Relaxed structures from a DFT study of the reaction Si (adatom) + In (top layer) → Si (top layer) + In (adatom) (an adatom's exchange into the top layer) on clean InAs(110)

They can include metastable forms and reference structures, such as a clean host or a free molecule. Learned potentials proposed many of the starting structures, and made any amorphous part.

A slab (As30H12In30Si), relaxed in r2SCAN+rVV10 with the first 24 atoms held:
73
Lattice="12.9031 0 0 0 12.1652 0 0 0 25" pbc="T T F"
H 0 1.01 6
H 4.301 1.01 6
H 8.602 1.01 6
H 0 7.093 6
H 4.301 7.093 6
H 8.602 7.093 6
H 2.151 3.679 6.18
H 6.452 3.679 6.18
H 10.753 3.679 6.18
H 2.151 9.761 6.18
H 6.452 9.761 6.18
H 10.753 9.761 6.18
In 0 0 7.429
In 4.301 0 7.429
In 8.602 0 7.429
As 2.151 4.562 7.429
As 6.452 4.562 7.429
As 10.753 4.562 7.429
In 0 6.083 7.429
In 4.301 6.083 7.429
In 8.602 6.083 7.429
As 2.151 10.645 7.429
As 6.452 10.645 7.429
As 10.753 10.645 7.429
In 6.444 2.948 9.536
In 10.76 2.948 9.536
In 2.15 2.969 9.542
In 2.151 9.035 9.543
In 6.442 9.019 9.524
In 10.762 9.019 9.524
As 0.013 1.433 9.601
As 4.288 1.433 9.601
As 8.602 1.435 9.599
As 0.007 7.497 9.618
As 4.294 7.497 9.618
As 8.602 7.507 9.603
As 2.15 4.432 11.746
As 6.439 4.424 11.734
As 10.765 4.424 11.734
In 8.602 5.912 11.68
As 6.423 10.548 11.678
As 10.781 10.548 11.677
In 8.602 12.036 11.69
In 0.032 12.071 11.721
In 4.27 12.071 11.721
In 0.007 5.974 11.753
In 4.294 5.974 11.753
As 2.151 10.49 11.755
As 8.602 7.638 13.675
As 8.602 1.378 13.849
As 4.32 1.449 13.865
As 12.884 1.449 13.865
As 4.324 7.49 13.922
As 12.88 7.49 13.922
In 6.419 9.11 13.899
In 10.785 9.11 13.899
In 2.15 2.954 13.973
In 6.508 2.958 13.959
In 10.696 2.958 13.959
In 2.15 9.012 14
In 4.37 5.495 15.645
In 12.834 5.495 15.645
In 0.004 11.639 15.559
In 4.297 11.639 15.559
In 8.602 11.593 15.573
In 8.603 6.482 15.957
As 6.488 4.055 16.348
As 10.717 4.055 16.348
As 2.151 4.229 16.3
As 2.151 10.349 16.294
As 6.441 10.312 16.265
As 10.763 10.312 16.265
Si 8.602 4.628 17.598

A slab (As30H12In30Si), relaxed in r2SCAN+rVV10 with the first 24 atoms held:
73
Lattice="12.9031 0 0 0 12.1652 0 0 0 25" pbc="T T F"
H 0 1.01 6
H 4.301 1.01 6
H 8.602 1.01 6
H 0 7.093 6
H 4.301 7.093 6
H 8.602 7.093 6
H 2.151 3.679 6.18
H 6.452 3.679 6.18
H 10.753 3.679 6.18
H 2.151 9.761 6.18
H 6.452 9.761 6.18
H 10.753 9.761 6.18
In 0 0 7.429
In 4.301 0 7.429
In 8.602 0 7.429
As 2.151 4.562 7.429
As 6.452 4.562 7.429
As 10.753 4.562 7.429
In 0 6.083 7.429
In 4.301 6.083 7.429
In 8.602 6.083 7.429
As 2.151 10.645 7.429
As 6.452 10.645 7.429
As 10.753 10.645 7.429
In 6.45 2.939 9.517
In 2.151 2.953 9.542
In 10.753 2.951 9.539
In 2.146 9.029 9.532
In 6.45 9.03 9.536
In 10.761 9.026 9.53
As 0 1.433 9.603
As 4.297 1.422 9.61
As 8.605 1.423 9.609
As 0.002 7.495 9.615
As 4.297 7.507 9.607
As 8.606 7.511 9.604
As 10.76 4.418 11.745
As 6.452 4.479 11.668
In 0.001 5.962 11.741
In 4.264 5.97 11.729
In 8.638 5.97 11.721
As 2.122 10.518 11.718
As 6.448 10.523 11.721
As 10.782 10.513 11.717
In 4.276 12.033 11.718
In 8.627 12.023 11.708
In -0.001 12.091 11.739
As 2.143 4.416 11.75
In 6.476 2.838 13.714
As 4.283 7.515 13.843
As 8.611 7.506 13.84
As 4.28 1.405 13.874
As 8.646 1.384 13.869
As 0.002 1.472 13.896
As 12.898 7.503 13.888
In 2.146 9.047 13.942
In 6.452 9.023 13.927
In 10.746 9.042 13.94
In 2.17 3.009 14.024
In 10.737 3.008 14.013
In -0.001 11.626 15.549
In 12.883 5.567 15.64
In 4.306 11.579 15.561
In 8.6 11.568 15.568
In 4.173 5.798 15.827
In 8.7 5.818 15.856
As 6.404 4.231 15.965
As 2.139 10.319 16.274
As 6.449 10.272 16.274
As 10.768 10.31 16.276
As 2.132 4.273 16.364
As 10.732 4.264 16.354
Si 6.449 6.29 17.146

A slab (As30H12In30Si), relaxed in r2SCAN+rVV10 with the first 24 atoms held:
73
Lattice="12.9031 0 0 0 12.1652 0 0 0 25" pbc="T T F"
H 0 1.01 6
H 4.301 1.01 6
H 8.602 1.01 6
H 0 7.093 6
H 4.301 7.093 6
H 8.602 7.093 6
H 2.151 3.679 6.18
H 6.452 3.679 6.18
H 10.753 3.679 6.18
H 2.151 9.761 6.18
H 6.452 9.761 6.18
H 10.753 9.761 6.18
In 0 0 7.429
In 4.301 0 7.429
In 8.602 0 7.429
As 2.151 4.562 7.429
As 6.452 4.562 7.429
As 10.753 4.562 7.429
In 0 6.083 7.429
In 4.301 6.083 7.429
In 8.602 6.083 7.429
As 2.151 10.645 7.429
As 6.452 10.645 7.429
As 10.753 10.645 7.429
In 6.437 2.939 9.523
In 10.767 2.939 9.523
In 2.151 2.952 9.543
In 6.451 9.028 9.53
In 10.753 9.028 9.53
As 0.006 1.415 9.615
As 4.295 1.415 9.615
As 8.602 1.436 9.596
As 0.008 7.512 9.609
As 4.293 7.512 9.609
As 8.602 7.509 9.603
In 2.15 9.052 9.551
As 2.151 4.411 11.75
As 6.431 4.415 11.704
As 10.773 4.415 11.704
In 8.602 5.897 11.666
In 0.009 5.961 11.718
In 4.292 5.961 11.718
As 6.459 10.522 11.719
As 10.745 10.522 11.719
As 2.15 10.557 11.739
In 8.602 12.063 11.706
In 4.318 12.081 11.765
In 12.885 12.081 11.764
As 8.602 1.468 13.846
As 8.602 7.365 13.833
As 4.304 7.523 13.85
As 12.901 7.523 13.85
As 4.357 1.46 13.933
As 12.846 1.46 13.932
In 2.151 9.037 13.924
In 6.505 8.98 13.888
In 10.7 8.98 13.888
In 2.15 2.935 13.991
In 6.506 3.072 14.006
In 10.698 3.072 14.006
In 0.012 11.573 15.548
In 4.289 11.573 15.548
In 8.602 11.653 15.51
In 4.367 5.575 15.59
In 12.838 5.574 15.59
Si 8.602 6.129 15.888
As 6.739 4.569 16.185
As 10.465 4.568 16.184
As 6.503 10.285 16.224
As 10.701 10.285 16.224
As 2.151 4.3 16.274
As 2.151 10.276 16.284
In 8.601 8.398 17.7
